Relaxed crystal structures

BiRu2O6 (P-31m), relaxed in r2SCAN+rVV10:
{"group": "P-31m", "cell": {"a": 5.19, "c": 4.872}, "sites": [["Bi", "1a", 0, 0, 0], ["Ru", "2d", "1/3", "2/3", 0.5], ["O", "6k", 0.365, 0, 0.2813]]}

Be(NO3)2 (I-42d), relaxed in r2SCAN+rVV10:
{"group": "I-42d", "cell": {"a": 7.387, "c": 13.588}, "sites": [["Be", "4a", 0, 0, 0], ["N", "8d", -0.0119, 0.25, 0.125], ["O", "8d", 0.1515, 0.25, 0.125], ["O", "16e", -0.1056, 0.147, 0.0694]]}

Ra(NO3)2 (Pa-3), relaxed in r2SCAN+rVV10:
{"group": "Pa-3", "cell": {"a": 8.273}, "sites": [["Ra", "4a", 0, 0, 0], ["N", "8c", 0.3474, 0.3474, 0.3474], ["O", "24d", 0.2838, 0.2874, 0.4712]]}

Ra(NO3)2 (R-3m), no spin, relaxed in r2SCAN+rVV10:
{"group": "R-3m", "cell": {"a": 5.276, "c": 16.422}, "sites": [["Ra", "3a", 0, 0, 0], ["N", "6c", 0, 0, 0.2481], ["O", "18h", 0.1373, -0.1373, 0.2486]]}

Ra(NO3)2 (Pnma), relaxed in r2SCAN+rVV10:
{"group": "Pnma", "cell": {"a": 16.902, "b": 5.424, "c": 5.828}, "sites": [["Ra", "4c", 0.1244, 0.25, 0.9302], ["N", "4c", 0.0322, 0.75, 0.7049], ["N", "4c", 0.1928, 0.75, 0.2169], ["O", "4c", 0.101, 0.75, 0.6311], ["O", "8d", 0.9968, 0.5504, 0.7473], ["O", "4c", 0.1333, 0.75, 0.0892], ["O", "8d", 0.2228, 0.549, 0.2778]]}

Ra(NO3)2 (P21/m), no spin, relaxed in r2SCAN+rVV10:
{"group": "P2_1/m", "cell": {"a": 8.501, "b": 5.501, "c": 7.177, "beta": 124.29}, "sites": [["Ra", "2e", 0.8186, 0.25, 0.1223], ["N", "2e", 0.1117, 0.75, 0.3024], ["N", "2e", 0.5486, 0.75, 0.844], ["O", "2e", 0.0353, 0.75, 0.4093], ["O", "4f", 0.1465, 0.5533, 0.2448], ["O", "2e", 0.727, 0.75, 0.9769], ["O", "4f", 0.4605, 0.5521, 0.7818]]}

Ra(NO3)2 (P21/m), relaxed in r2SCAN+rVV10:
{"group": "P2_1/m", "cell": {"a": 8.501, "b": 5.503, "c": 7.176, "beta": 124.3}, "sites": [["Ra", "2e", 0.8184, 0.25, 0.122], ["N", "2e", 0.1114, 0.75, 0.3024], ["N", "2e", 0.5486, 0.75, 0.8439], ["O", "2e", 0.0351, 0.75, 0.4094], ["O", "4f", 0.1463, 0.5533, 0.2448], ["O", "2e", 0.727, 0.75, 0.9765], ["O", "4f", 0.4605, 0.5522, 0.7819]]}

Ra(NO3)2 (P-1), relaxed in r2SCAN+rVV10:
{"group": "P-1", "cell": {"a": 5.433, "b": 7.09, "c": 7.091, "alpha": 80.76, "beta": 78.09, "gamma": 88.54}, "sites": [["Ra", "2i", 0.2077, 0.2166, 0.1994], ["N", "2i", 0.2181, 0.7096, 0.0937], ["N", "2i", 0.3703, 0.7914, 0.508], ["O", "2i", 0.0071, 0.6303, 0.1364], ["O", "2i", 0.1782, 0.8458, 0.4399], ["O", "2i", 0.2445, 0.8785, 0.0029], ["O", "2i", 0.3372, 0.6913, 0.6746], ["O", "2i", 0.4053, 0.6198, 0.1361], ["O", "2i", 0.4153, 0.1618, 0.5844]]}

Ra(NO3)2 (P-1), relaxed in r2SCAN+rVV10:
{"group": "P-1", "cell": {"a": 5.111, "b": 7.282, "c": 7.194, "alpha": 82.37, "beta": 70.9, "gamma": 91.76}, "sites": [["Ra", "2i", 0.1865, 0.1789, 0.1666], ["N", "2i", 0.1669, 0.6371, 0.1386], ["N", "2i", 0.4669, 0.8386, 0.4147], ["O", "2i", -0.0657, 0.5539, 0.1862], ["O", "2i", 0.2107, 0.8517, 0.4437], ["O", "2i", 0.2141, 0.7996, 0.0372], ["O", "2i", 0.545, 0.7541, 0.5447], ["O", "2i", 0.3618, 0.5638, 0.1803], ["O", "2i", 0.3627, 0.0822, 0.7483]]}

Sr(NO3)2 (P21/m), no spin, relaxed in r2SCAN+rVV10:
{"group": "P2_1/m", "cell": {"a": 7.889, "b": 5.228, "c": 6.638, "beta": 119.34}, "sites": [["Sr", "2e", 0.8101, 0.25, 0.0849], ["N", "2e", 0.1193, 0.75, 0.3346], ["N", "2e", 0.5778, 0.75, 0.8688], ["O", "2e", 0.0832, 0.75, 0.4946], ["O", "4f", 0.1348, 0.5432, 0.2472], ["O", "2e", 0.7505, 0.75, 1.0354], ["O", "4f", 0.494, 0.5417, 0.7914]]}

Sr(NO3)2 (P21/c), relaxed in r2SCAN+rVV10:
{"group": "P2_1/c", "cell": {"a": 5.258, "b": 5.325, "c": 17.282, "beta": 100.88}, "sites": [["Sr", "4e", 0.1665, 0.1457, 0.1314], ["N", "4e", 0.2354, 0.6427, 0.0433], ["N", "4e", 0.285, 0.6717, 0.7882], ["O", "4e", 0.0599, 0.6029, 0.7587], ["O", "4e", 0.2178, 0.6461, 0.1154], ["O", "4e", 0.2245, 0.6525, 0.5071], ["O", "4e", 0.2574, 0.0611, 0.5107], ["O", "4e", 0.3231, 0.7056, 0.3517], ["O", "4e", 0.4695, 0.6195, 0.7556]]}

Hf(SeO3)2 (Pa-3), relaxed in r2SCAN+rVV10:
{"group": "Pa-3", "cell": {"a": 8.38}, "sites": [["Hf", "4a", 0, 0, 0], ["Se", "8c", 0.3621, 0.3621, 0.3621], ["O", "24d", 0.3409, 0.414, 0.1677]]}
